Relaxed point defects in BiAlS2 (P2/c)

Each is one defect in a periodic cell, named by the atoms that it adds and removes. Nearby atoms may have rearranged, and its site needn't be the most stable one. Unless it was free, the lattice is the bulk crystal's, which may come from another functional.

One Bi vacancy (Al12Bi11S24), relaxed in r2SCAN:
47
Lattice="6.9658 -3.515 5.9664 -8.4282 -7.0301 -0.0168 9.8905 -3.515 -5.9328" pbc="T T T"
S 6.807 -6.179 -5.143
Al 5.268 -7.944 -4.436
S 3.768 -9.648 -3.775
S 3.812 -6.133 -3.79
S 6.082 -11.429 -2.157
S -2.341 -7.89 -2.182
S 6.102 -7.871 -2.153
S 6.083 -4.395 -2.153
Bi 8.84 -4.315 -1.586
Al 4.558 -9.663 -1.548
Bi 0.37 -7.676 -1.508
Al 4.585 -6.146 -1.486
Bi 0.359 -4.397 -1.46
Al 4.585 -2.634 -1.47
Bi 8.761 -11.413 -1.395
Bi 8.783 -7.55 -1.425
Al 13.033 -6.148 -1.377
S 3.064 -11.419 -0.806
S -5.355 -7.891 -0.818
S 3.07 -7.879 -0.803
S 11.498 -7.891 -0.778
S 3.075 -4.399 -0.784
S 5.347 -9.662 0.775
S -3.062 -6.156 0.803
S 5.355 -6.161 0.833
S 5.34 -2.631 0.813
S 13.832 -6.144 0.857
Bi -0.342 -9.915 1.39
Bi 8.09 -9.848 1.444
Bi -0.333 -2.771 1.388
Al 3.899 -11.465 1.463
Al -4.64 -7.854 1.504
Al 3.843 -7.916 1.48
Al 12.334 -7.856 1.498
Al 3.847 -4.38 1.513
Bi -0.414 -6.23 1.593
Bi 8.037 -6.438 1.653
S 2.348 -9.698 2.152
S 2.345 -6.156 2.194
S 10.76 -6.167 2.218
S 2.34 -2.645 2.189
S 4.616 -7.92 3.779
S 4.629 -4.376 3.791
Bi 7.328 -4.066 4.445
Al 3.11 -9.675 4.46
Al 3.113 -6.157 4.482
S 1.615 -7.917 5.147
